Relaxed crystal structures

LaScIr (P4/nmm), relaxed in r2SCAN:
{"group": "P4/nmm", "origin": 2, "cell": {"a": 4.625, "c": 6.686}, "sites": [["La", "2c", 0.25, 0.25, 0.3733], ["Sc", "2a", 0.75, 0.25, 0], ["Ir", "2c", 0.25, 0.25, 0.7767]]}

TmNiIr (Imma), relaxed in r2SCAN:
{"group": "Imma", "cell": {"a": 4.948, "b": 5.343, "c": 7.217}, "sites": [["Tm", "4e", 0, 0.25, 0.6213], ["Ni", "4c", 0.25, 0.25, 0.25], ["Ir", "4a", 0, 0, 0]]}

LuNiIr (Imma), relaxed in r2SCAN:
{"group": "Imma", "cell": {"a": 4.939, "b": 5.333, "c": 7.193}, "sites": [["Lu", "4e", 0, 0.25, 0.6215], ["Ni", "4c", 0.25, 0.25, 0.25], ["Ir", "4a", 0, 0, 0]]}
